Relaxed structures from a DFT study of Fe on Ir's site at the 1/2⟨110⟩ edge dislocation in Ir (Fm-3m)

They can include metastable forms and reference structures, such as a clean host or a free molecule. Learned potentials proposed many of the starting structures, and made any amorphous part.

The defect in the dipole's cell (FeIr743, net moment 2.1 μB), relaxed in PBEsol with the first 502 atoms held:
744
Lattice="42.242 0 0 0.0701 26.5451 2.3458 0 0 9.383" pbc="T T T"
Ir 19.674 1.133 0.743
Ir 2.668 1.22 0.73
Ir 16.853 1.278 0.72
Ir 5.489 1.352 0.706
Ir 8.315 1.439 0.677
Ir 11.181 1.449 0.669
Ir 14.026 1.4 0.69
Ir 28.224 7.383 0.734
Ir 25.526 7.457 0.736
Ir 22.84 7.565 0.741
Ir 41.702 7.654 0.747
Ir 30.897 0.72 0.81
Ir 33.708 0.748 0.805
Ir 28.086 0.762 0.802
Ir 36.507 0.834 0.788
Ir 25.286 0.861 0.784
Ir 22.484 0.992 0.763
Ir 39.303 0.955 0.769
Ir 42.103 1.085 0.75
Ir 20.177 7.7 0.76
Ir 2.107 7.796 0.775
Ir 17.555 7.863 0.803
Ir 4.707 7.96 0.83
Ir 7.276 8.044 0.896
Ir 9.841 8.022 0.949
Ir 12.414 8.031 0.931
Ir 14.977 8.009 0.867
Ir 6.8 3.602 1.431
Ir 9.733 3.622 1.377
Ir 12.665 3.618 1.392
Ir 26.747 3.003 1.547
Ir 23.969 3.109 1.533
Ir 37.836 3.08 1.538
Ir 21.181 3.238 1.515
Ir 40.616 3.198 1.523
Ir 1.162 3.329 1.503
Ir 18.383 3.382 1.49
Ir 3.962 3.468 1.474
Ir 15.565 3.534 1.456
Ir 24.257 9.728 1.515
Ir 21.604 9.854 1.529
Ir 21.813 16.566 1.547
Ir 29.52 2.937 1.554
Ir 32.292 2.931 1.555
Ir 35.063 2.984 1.55
Ir 18.97 10.005 1.554
Ir 3.313 10.1 1.57
Ir 5.931 10.223 1.606
Ir 13.737 10.248 1.623
Ir 16.351 10.158 1.589
Ir 8.541 10.271 1.633
Ir 11.137 10.272 1.638
Ir 19.172 16.71 1.567
Ir 16.514 16.827 1.579
Ir 5.818 16.881 1.584
Ir 8.494 16.936 1.588
Ir 11.169 16.945 1.59
Ir 13.844 16.908 1.586
Ir 8.284 5.759 2.011
Ir 11.192 5.761 1.983
Ir 14.15 5.728 2.069
Ir 17.116 5.632 2.23
Ir 5.264 5.703 2.182
Ir 30.916 5.138 2.314
Ir 25.435 5.249 2.306
Ir 28.178 5.171 2.312
Ir 33.652 5.159 2.313
Ir 36.393 5.227 2.308
Ir 39.138 5.327 2.3
Ir 22.684 5.359 2.296
Ir 41.892 5.447 2.288
Ir 19.923 5.49 2.277
Ir 2.424 5.579 2.26
Ir 22.99 12.017 2.301
Ir 20.355 12.164 2.323
Ir 23.235 18.714 2.306
Ir 20.597 18.867 2.339
Ir 21.048 25.434 2.341
Ir 40.864 25.39 2.347
Ir 1.424 25.523 2.329
Ir 4.221 25.648 2.309
Ir 18.241 25.573 2.321
Ir 7.017 25.749 2.291
Ir 15.44 25.696 2.301
Ir 9.823 25.798 2.282
Ir 12.638 25.779 2.285
Ir 17.726 12.317 2.352
Ir 4.569 12.395 2.368
Ir 15.094 12.433 2.383
Ir 7.204 12.476 2.398
Ir 9.835 12.503 2.415
Ir 12.462 12.49 2.409
Ir 17.926 18.993 2.353
Ir 4.428 19.056 2.357
Ir 7.128 19.131 2.358
Ir 15.235 19.091 2.356
Ir 9.832 19.166 2.358
Ir 12.534 19.152 2.358
Ir 26.69 25.154 2.39
Ir 23.864 25.29 2.364
Ir 6.901 1.404 3.036
Ir 12.611 1.437 3.022
Ir 9.741 1.451 3.015
Ir 26.686 0.806 3.139
Ir 35.109 0.785 3.143
Ir 23.885 0.924 3.119
Ir 37.904 0.892 3.124
Ir 40.702 1.019 3.105
Ir 21.08 1.062 3.099
Ir 1.263 1.153 3.086
Ir 18.266 1.205 3.077
Ir 4.078 1.289 3.065
Ir 15.44 1.345 3.052
Ir 26.874 7.415 3.08
Ir 24.181 7.507 3.083
Ir 21.505 7.63 3.094
Ir 0.788 7.722 3.104
Ir 18.86 7.777 3.123
Ir 3.413 7.877 3.145
Ir 21.742 14.33 3.109
Ir 19.109 14.479 3.132
Ir 16.465 14.604 3.149
Ir 19.435 21.139 3.143
Ir 2.979 21.211 3.135
Ir 5.723 21.307 3.128
Ir 13.938 21.339 3.125
Ir 16.682 21.254 3.132
Ir 8.463 21.368 3.123
Ir 11.2 21.38 3.123
Ir 29.49 0.733 3.153
Ir 32.305 0.725 3.155
Ir 16.264 7.949 3.179
Ir 5.994 8.019 3.209
Ir 13.695 8.034 3.247
Ir 5.849 14.661 3.157
Ir 8.505 14.715 3.168
Ir 11.159 14.723 3.171
Ir 13.813 14.687 3.163
Ir 25.017 20.865 3.222
Ir 22.2 21.005 3.166
Ir 8.557 8.041 3.273
Ir 11.129 8.018 3.297
Ir 8.262 3.624 3.741
Ir 11.193 3.619 3.722
Ir 19.783 3.308 3.849
Ir 2.56 3.398 3.836
Ir 5.374 3.54 3.803
Ir 16.979 3.456 3.82
Ir 14.134 3.597 3.773
Ir 30.906 2.926 3.9
Ir 28.134 2.964 3.897
Ir 33.677 2.951 3.899
Ir 36.449 3.028 3.89
Ir 25.36 3.052 3.886
Ir 39.225 3.137 3.877
Ir 22.576 3.172 3.871
Ir 42.009 3.262 3.859
Ir 25.59 9.676 3.856
Ir 22.928 9.787 3.867
Ir 20.285 9.927 3.886
Ir 2.001 10.024 3.9
Ir 17.659 10.085 3.916
Ir 4.623 10.17 3.934
Ir 23.126 16.487 3.878
Ir 20.495 16.641 3.904
Ir 4.482 16.838 3.927
Ir 17.845 16.773 3.92
Ir 7.156 16.914 3.933
Ir 9.832 16.946 3.935
Ir 12.507 16.933 3.934
Ir 15.18 16.873 3.929
Ir 1.507 23.342 3.911
Ir 20.944 23.258 3.926
Ir 18.154 23.39 3.906
Ir 4.286 23.459 3.897
Ir 7.058 23.548 3.886
Ir 15.374 23.501 3.892
Ir 9.83 23.593 3.882
Ir 12.601 23.575 3.884
Ir 15.043 10.213 3.953
Ir 7.238 10.257 3.968
Ir 9.84 10.274 3.984
Ir 12.435 10.265 3.979
Ir 23.743 23.113 3.952
Ir 9.744 5.763 4.33
Ir 6.777 5.737 4.43
Ir 12.648 5.752 4.35
Ir 15.676 5.691 4.517
Ir 24.061 5.301 4.647
Ir 37.765 5.274 4.65
Ir 21.305 5.423 4.634
Ir 40.514 5.385 4.641
Ir 1.031 5.513 4.623
Ir 3.833 5.646 4.58
Ir 18.526 5.561 4.604
Ir 24.311 11.953 4.638
Ir 5.619 25.703 4.646
Ir 14.04 25.745 4.637
Ir 8.418 25.781 4.63
Ir 11.232 25.798 4.628
Ir 29.547 5.148 4.66
Ir 32.284 5.142 4.66
Ir 26.807 5.205 4.655
Ir 35.022 5.188 4.657
Ir 21.671 12.089 4.657
Ir 19.04 12.241 4.683
Ir 3.253 12.332 4.699
Ir 5.886 12.443 4.729
Ir 16.41 12.382 4.713
Ir 13.778 12.468 4.744
Ir 21.922 18.794 4.672
Ir 19.265 18.933 4.693
Ir 16.582 19.046 4.701
Ir 5.777 19.098 4.703
Ir 13.885 19.127 4.703
Ir 8.48 19.154 4.704
Ir 11.183 19.165 4.704
Ir 25.277 25.217 4.721
Ir 22.454 25.363 4.698
Ir 19.644 25.504 4.677
Ir 42.266 25.457 4.684
Ir 2.823 25.587 4.665
Ir 16.84 25.638 4.656
Ir 8.52 12.495 4.755
Ir 11.148 12.501 4.761
Ir 28.104 25.104 4.752
Ir 19.675 1.132 5.434
Ir 42.103 1.085 5.442
Ir 2.668 1.22 5.422
Ir 16.853 1.279 5.411
Ir 5.489 1.353 5.398
Ir 8.315 1.439 5.369
Ir 11.181 1.449 5.36
Ir 14.027 1.4 5.381
Ir 28.224 7.383 5.425
Ir 25.526 7.457 5.427
Ir 22.84 7.565 5.433
Ir 41.702 7.653 5.439
Ir 23.057 14.252 5.441
Ir 30.897 0.719 5.501
Ir 33.708 0.748 5.496
Ir 28.086 0.762 5.494
Ir 36.507 0.834 5.479
Ir 25.286 0.861 5.475
Ir 22.484 0.992 5.455
Ir 39.303 0.955 5.46
Ir 20.177 7.7 5.451
Ir 2.107 7.796 5.467
Ir 17.555 7.863 5.494
Ir 4.706 7.96 5.521
Ir 20.427 14.406 5.467
Ir 17.789 14.546 5.487
Ir 4.521 14.617 5.497
Ir 7.177 14.694 5.509
Ir 9.832 14.725 5.517
Ir 12.485 14.711 5.514
Ir 15.139 14.652 5.502
Ir 23.603 20.935 5.532
Ir 20.814 21.075 5.497
Ir 18.057 21.2 5.483
Ir 4.352 21.263 5.477
Ir 7.094 21.343 5.471
Ir 15.309 21.3 5.474
Ir 9.832 21.38 5.468
Ir 12.568 21.366 5.469
Ir 7.276 8.044 5.588
Ir 9.841 8.022 5.641
Ir 12.414 8.031 5.622
Ir 14.977 8.009 5.559
Ir 15.564 3.534 6.148
Ir 6.8 3.602 6.122
Ir 9.733 3.622 6.068
Ir 12.665 3.618 6.084
Ir 29.52 2.937 6.245
Ir 32.292 2.931 6.246
Ir 26.747 3.003 6.238
Ir 35.063 2.984 6.241
Ir 23.969 3.109 6.225
Ir 37.836 3.08 6.229
Ir 21.181 3.238 6.207
Ir 40.616 3.198 6.214
Ir 1.162 3.329 6.194
Ir 18.384 3.381 6.181
Ir 3.962 3.468 6.166
Ir 24.257 9.728 6.206
Ir 21.604 9.854 6.221
Ir 18.97 10.005 6.245
Ir 21.813 16.566 6.238
Ir 2.897 23.403 6.249
Ir 16.763 23.449 6.244
Ir 5.673 23.508 6.236
Ir 13.988 23.544 6.232
Ir 8.444 23.577 6.229
Ir 11.215 23.592 6.228
Ir 3.313 10.1 6.262
Ir 5.931 10.223 6.298
Ir 13.737 10.248 6.314
Ir 16.351 10.158 6.28
Ir 8.541 10.271 6.324
Ir 11.137 10.272 6.33
Ir 19.172 16.71 6.259
Ir 16.514 16.827 6.271
Ir 5.818 16.881 6.276
Ir 8.494 16.936 6.28
Ir 11.169 16.945 6.281
Ir 13.844 16.908 6.277
Ir 25.15 23.037 6.315
Ir 22.343 23.187 6.283
Ir 19.548 23.326 6.261
Ir 8.284 5.759 6.702
Ir 11.192 5.761 6.675
Ir 14.15 5.728 6.76
Ir 17.116 5.632 6.922
Ir 5.264 5.703 6.873
Ir 30.916 5.138 7.006
Ir 25.435 5.249 6.998
Ir 28.178 5.17 7.004
Ir 33.652 5.159 7.005
Ir 36.393 5.227 7
Ir 39.138 5.327 6.992
Ir 22.684 5.359 6.987
Ir 41.892 5.447 6.98
Ir 19.923 5.49 6.968
Ir 2.424 5.579 6.952
Ir 22.99 12.017 6.993
Ir 20.355 12.164 7.015
Ir 17.726 12.317 7.043
Ir 23.235 18.714 6.997
Ir 20.597 18.867 7.031
Ir 17.926 18.993 7.044
Ir 4.428 19.056 7.048
Ir 7.128 19.131 7.049
Ir 15.235 19.091 7.048
Ir 9.832 19.166 7.05
Ir 12.534 19.152 7.049
Ir 21.048 25.434 7.033
Ir 40.864 25.39 7.039
Ir 1.424 25.523 7.02
Ir 4.221 25.648 7.001
Ir 18.241 25.573 7.013
Ir 7.017 25.749 6.983
Ir 15.441 25.696 6.992
Ir 9.823 25.798 6.973
Ir 12.638 25.779 6.977
Ir 4.569 12.395 7.059
Ir 15.094 12.433 7.075
Ir 7.204 12.476 7.089
Ir 9.835 12.503 7.106
Ir 12.462 12.49 7.101
Ir 26.691 25.154 7.082
Ir 23.864 25.29 7.055
Ir 15.44 1.345 7.743
Ir 6.901 1.405 7.728
Ir 12.611 1.437 7.714
Ir 9.741 1.451 7.706
Ir 29.49 0.733 7.845
Ir 32.305 0.726 7.846
Ir 26.686 0.806 7.831
Ir 35.109 0.785 7.834
Ir 23.885 0.924 7.811
Ir 37.904 0.892 7.816
Ir 40.702 1.019 7.797
Ir 21.08 1.062 7.791
Ir 1.264 1.153 7.778
Ir 18.266 1.205 7.769
Ir 4.078 1.289 7.756
Ir 26.874 7.415 7.772
Ir 24.181 7.507 7.775
Ir 21.505 7.63 7.786
Ir 0.788 7.722 7.796
Ir 18.86 7.777 7.815
Ir 3.413 7.877 7.837
Ir 21.742 14.33 7.801
Ir 19.109 14.479 7.824
Ir 16.465 14.604 7.841
Ir 5.849 14.661 7.849
Ir 19.435 21.139 7.835
Ir 2.979 21.211 7.827
Ir 5.723 21.307 7.819
Ir 13.938 21.339 7.817
Ir 16.682 21.254 7.824
Ir 8.463 21.368 7.815
Ir 11.2 21.38 7.814
Ir 16.264 7.949 7.87
Ir 5.994 8.019 7.9
Ir 13.695 8.034 7.938
Ir 8.505 14.715 7.86
Ir 11.159 14.723 7.863
Ir 13.813 14.687 7.855
Ir 25.017 20.865 7.913
Ir 22.2 21.005 7.857
Ir 8.558 8.041 7.964
Ir 11.129 8.018 7.988
Ir 8.262 3.625 8.433
Ir 11.194 3.619 8.413
Ir 19.783 3.308 8.541
Ir 2.56 3.398 8.527
Ir 5.374 3.54 8.494
Ir 16.979 3.456 8.511
Ir 14.134 3.597 8.465
Ir 25.59 9.676 8.547
Ir 30.906 2.926 8.592
Ir 28.134 2.964 8.589
Ir 33.677 2.951 8.591
Ir 36.449 3.028 8.582
Ir 25.359 3.052 8.578
Ir 39.225 3.137 8.568
Ir 22.576 3.172 8.562
Ir 42.009 3.262 8.551
Ir 22.928 9.787 8.558
Ir 20.285 9.927 8.577
Ir 2.001 10.024 8.591
Ir 17.659 10.085 8.608
Ir 4.623 10.17 8.625
Ir 15.043 10.213 8.644
Ir 23.126 16.487 8.569
Ir 20.495 16.641 8.596
Ir 4.482 16.838 8.619
Ir 17.845 16.773 8.612
Ir 7.156 16.914 8.624
Ir 9.832 16.946 8.627
Ir 12.507 16.933 8.625
Ir 15.18 16.873 8.62
Ir 23.743 23.113 8.644
Ir 1.507 23.342 8.603
Ir 20.944 23.258 8.617
Ir 18.154 23.39 8.598
Ir 4.286 23.459 8.588
Ir 7.058 23.548 8.577
Ir 15.374 23.501 8.583
Ir 9.83 23.593 8.574
Ir 12.601 23.575 8.575
Ir 7.238 10.257 8.659
Ir 9.84 10.274 8.675
Ir 12.435 10.265 8.671
Ir 9.744 5.764 9.022
Ir 12.648 5.752 9.041
Ir 6.776 5.737 9.122
Ir 15.676 5.691 9.209
Ir 26.807 5.205 9.347
Ir 35.022 5.188 9.348
Ir 24.061 5.301 9.339
Ir 37.765 5.274 9.342
Ir 21.305 5.423 9.326
Ir 40.515 5.385 9.332
Ir 1.031 5.513 9.315
Ir 3.833 5.646 9.271
Ir 18.526 5.561 9.295
Ir 24.311 11.953 9.33
Ir 21.671 12.089 9.349
Ir 16.84 25.638 9.348
Ir 5.619 25.703 9.337
Ir 14.04 25.745 9.329
Ir 8.418 25.781 9.322
Ir 11.232 25.798 9.319
Ir 29.547 5.148 9.351
Ir 32.284 5.142 9.352
Ir 19.04 12.241 9.374
Ir 3.253 12.332 9.39
Ir 5.886 12.443 9.421
Ir 16.41 12.382 9.404
Ir 8.52 12.495 9.446
Ir 13.777 12.468 9.436
Ir 21.922 18.794 9.363
Ir 19.265 18.933 9.385
Ir 16.582 19.046 9.392
Ir 5.777 19.098 9.395
Ir 13.885 19.127 9.395
Ir 8.48 19.154 9.395
Ir 11.183 19.165 9.395
Ir 28.104 25.105 9.444
Ir 25.277 25.217 9.413
Ir 22.454 25.363 9.389
Ir 19.644 25.504 9.369
Ir 42.266 25.457 9.375
Ir 2.823 25.587 9.356
Ir 11.148 12.501 9.452
Ir 23.057 14.252 10.132
Ir 20.427 14.406 10.159
Ir 17.789 14.546 10.179
Ir 4.521 14.617 10.188
Ir 7.177 14.694 10.201
Ir 9.832 14.725 10.209
Ir 12.485 14.711 10.206
Ir 15.139 14.652 10.194
Ir 23.603 20.935 10.224
Ir 20.814 21.075 10.189
Ir 18.057 21.2 10.175
Ir 4.352 21.263 10.168
Ir 7.094 21.343 10.162
Ir 15.309 21.3 10.166
Ir 9.832 21.38 10.16
Ir 12.568 21.366 10.161
Ir 2.897 23.403 10.941
Ir 16.763 23.449 10.936
Ir 5.673 23.508 10.928
Ir 13.988 23.544 10.924
Ir 8.444 23.577 10.92
Ir 11.215 23.592 10.92
Ir 25.15 23.037 11.006
Ir 22.343 23.187 10.975
Ir 19.548 23.326 10.952
Ir 30.927 7.354 0.733
Ir 33.63 7.373 0.732
Ir 36.332 7.436 0.733
Ir 39.025 7.533 0.736
Ir 26.925 9.634 1.507
Ir 29.599 9.582 1.502
Ir 32.274 9.576 1.502
Ir 34.949 9.619 1.505
Ir 37.621 9.698 1.511
Ir 40.283 9.813 1.522
Ir 0.685 9.951 1.541
Ir 32.29 16.244 1.452
Ir 27.062 16.293 1.476
Ir 29.671 16.253 1.453
Fe 34.855 16.277 1.469
Ir 24.44 16.409 1.514
Ir 37.431 16.366 1.508
Ir 40.082 16.52 1.542
Ir 0.482 16.663 1.564
Ir 3.145 16.787 1.577
Ir 30.967 18.504 2.135
Ir 33.545 18.442 2.171
Ir 25.828 18.547 2.246
Ir 28.397 18.484 2.178
Ir 36.079 18.491 2.231
Ir 28.291 11.825 2.271
Ir 30.945 11.798 2.264
Ir 33.599 11.814 2.269
Ir 25.636 11.899 2.285
Ir 36.251 11.876 2.281
Ir 38.901 11.982 2.295
Ir 41.543 12.116 2.315
Ir 1.936 12.261 2.339
Ir 38.671 18.67 2.304
Ir 41.308 18.822 2.338
Ir 1.735 18.95 2.353
Ir 29.524 25.075 2.417
Ir 32.394 25.071 2.421
Ir 35.229 25.13 2.395
Ir 38.05 25.252 2.368
Ir 29.64 14.028 3.022
Ir 32.269 14.023 3.019
Ir 27.007 14.074 3.047
Ir 34.894 14.069 3.032
Ir 29.575 7.363 3.079
Ir 32.278 7.357 3.078
Ir 34.981 7.399 3.078
Ir 37.68 7.48 3.08
Ir 40.367 7.59 3.086
Ir 37.523 14.147 3.072
Ir 24.373 14.18 3.079
Ir 40.157 14.286 3.101
Ir 0.552 14.43 3.125
Ir 3.195 14.561 3.143
Ir 0.225 21.094 3.146
Ir 36.884 20.823 3.226
Ir 39.699 20.962 3.17
Ir 28.014 20.781 3.393
Ir 33.865 20.757 3.407
Ir 30.954 20.758 3.452
Ir 28.261 9.602 3.85
Ir 30.936 9.574 3.846
Ir 33.611 9.59 3.848
Ir 25.748 16.342 3.841
Ir 28.361 16.266 3.809
Ir 30.964 16.251 3.796
Ir 33.567 16.252 3.78
Ir 36.153 16.309 3.819
Ir 36.286 9.652 3.853
Ir 38.953 9.753 3.861
Ir 41.607 9.88 3.876
Ir 38.775 16.447 3.874
Ir 41.409 16.594 3.901
Ir 1.815 16.728 3.917
Ir 40.961 23.213 3.93
Ir 35.334 22.929 3.994
Ir 26.57 22.962 3.988
Ir 38.158 23.07 3.956
Ir 29.486 22.899 4.051
Ir 32.415 22.896 4.057
Ir 29.678 18.494 4.494
Ir 32.252 18.497 4.487
Ir 34.813 18.471 4.548
Ir 29.617 11.804 4.612
Ir 32.271 11.8 4.611
Ir 34.925 11.837 4.621
Ir 26.963 11.855 4.623
Ir 37.578 11.923 4.634
Ir 27.113 18.499 4.557
Ir 24.537 18.626 4.624
Ir 37.38 18.584 4.62
Ir 40.224 12.046 4.65
Ir 0.619 12.188 4.672
Ir 39.987 18.749 4.668
Ir 0.399 18.888 4.693
Ir 3.08 19.006 4.701
Ir 36.639 25.185 4.725
Ir 39.458 25.321 4.702
Ir 30.958 25.068 4.769
Ir 33.818 25.088 4.755
Ir 30.927 7.354 5.424
Ir 33.63 7.373 5.424
Ir 36.332 7.436 5.425
Ir 39.025 7.533 5.428
Ir 28.323 14.044 5.378
Ir 30.952 14.02 5.363
Ir 33.58 14.034 5.375
Ir 25.689 14.119 5.409
Ir 36.21 14.094 5.405
Ir 38.843 14.212 5.433
Ir 41.476 14.358 5.46
Ir 1.873 14.498 5.48
Ir 38.295 20.894 5.539
Ir 41.088 21.029 5.5
Ir 1.603 21.155 5.486
Ir 26.485 20.815 5.642
Ir 35.397 20.787 5.66
Ir 29.5 20.762 5.787
Ir 32.397 20.756 5.794
Ir 32.256 16.247 6.141
Ir 29.66 16.253 6.145
Ir 26.925 9.634 6.198
Ir 29.599 9.583 6.194
Ir 32.273 9.577 6.192
Ir 34.949 9.621 6.194
Ir 37.621 9.699 6.202
Ir 40.282 9.814 6.214
Ir 0.685 9.95 6.232
Ir 27.054 16.294 6.168
Ir 34.857 16.272 6.164
Ir 24.438 16.409 6.205
Ir 37.469 16.37 6.203
Ir 40.094 16.521 6.234
Ir 0.49 16.664 6.256
Ir 3.147 16.787 6.269
Ir 36.755 23.002 6.32
Ir 39.563 23.144 6.288
Ir 0.114 23.279 6.266
Ir 28.012 22.91 6.366
Ir 30.95 22.899 6.408
Ir 33.891 22.894 6.375
Ir 30.963 18.503 6.827
Ir 25.826 18.547 6.938
Ir 28.394 18.484 6.87
Ir 33.531 18.469 6.862
Ir 36.092 18.512 6.932
Ir 28.29 11.824 6.963
Ir 30.944 11.796 6.955
Ir 33.597 11.813 6.964
Ir 25.636 11.898 6.976
Ir 36.253 11.875 6.976
Ir 38.903 11.981 6.987
Ir 41.544 12.115 7.007
Ir 1.936 12.261 7.03
Ir 38.676 18.67 6.995
Ir 41.31 18.822 7.03
Ir 1.737 18.95 7.044
Ir 29.523 25.076 7.109
Ir 32.396 25.068 7.111
Ir 35.228 25.13 7.087
Ir 38.051 25.253 7.059
Ir 29.639 14.027 7.716
Ir 32.265 14.021 7.714
Ir 27.006 14.074 7.738
Ir 34.895 14.058 7.737
Ir 29.576 7.364 7.771
Ir 32.278 7.358 7.77
Ir 34.981 7.4 7.769
Ir 37.68 7.482 7.772
Ir 40.366 7.592 7.778
Ir 37.527 14.146 7.768
Ir 24.373 14.18 7.771
Ir 40.158 14.285 7.795
Ir 0.553 14.43 7.817
Ir 3.196 14.561 7.835
Ir 0.225 21.094 7.838
Ir 36.87 20.829 7.928
Ir 39.699 20.962 7.861
Ir 28.018 20.781 8.086
Ir 30.95 20.756 8.147
Ir 33.878 20.76 8.097
Ir 28.262 9.603 8.541
Ir 30.938 9.578 8.539
Ir 33.612 9.59 8.539
Ir 36.285 9.653 8.544
Ir 30.964 16.246 8.486
Ir 25.747 16.342 8.532
Ir 28.361 16.265 8.498
Ir 33.564 16.251 8.516
Ir 38.951 9.758 8.554
Ir 41.607 9.88 8.568
Ir 36.15 16.311 8.551
Ir 38.774 16.443 8.563
Ir 41.408 16.594 8.591
Ir 1.815 16.728 8.609
Ir 38.162 23.073 8.649
Ir 40.961 23.213 8.621
Ir 29.486 22.9 8.745
Ir 32.419 22.893 8.745
Ir 35.334 22.934 8.689
Ir 26.57 22.961 8.679
Ir 27.113 18.499 9.248
Ir 29.679 18.491 9.189
Ir 32.255 18.487 9.183
Ir 29.617 11.805 9.304
Ir 32.271 11.8 9.304
Ir 34.925 11.84 9.315
Ir 26.962 11.856 9.314
Ir 37.577 11.926 9.327
Ir 40.224 12.046 9.342
Ir 34.812 18.46 9.258
Ir 24.537 18.626 9.316
Ir 37.377 18.582 9.313
Ir 0.619 12.188 9.363
Ir 39.985 18.748 9.362
Ir 0.399 18.888 9.385
Ir 3.08 19.006 9.393
Ir 33.816 25.09 9.448
Ir 36.64 25.186 9.417
Ir 39.459 25.322 9.394
Ir 30.961 25.067 9.459
Ir 28.324 14.044 10.07
Ir 30.955 14.02 10.056
Ir 25.69 14.12 10.101
Ir 33.59 14.053 10.074
Ir 36.2 14.111 10.102
Ir 38.84 14.215 10.125
Ir 41.475 14.357 10.152
Ir 1.872 14.498 10.172
Ir 38.295 20.893 10.228
Ir 41.087 21.029 10.192
Ir 1.602 21.155 10.178
Ir 26.483 20.814 10.332
Ir 35.378 20.783 10.362
Ir 32.403 20.75 10.483
Ir 29.503 20.762 10.48
Ir 36.754 23 11.009
Ir 39.563 23.144 10.979
Ir 0.114 23.279 10.957
Ir 28.01 22.91 11.057
Ir 30.957 22.898 11.098
Ir 33.884 22.897 11.069
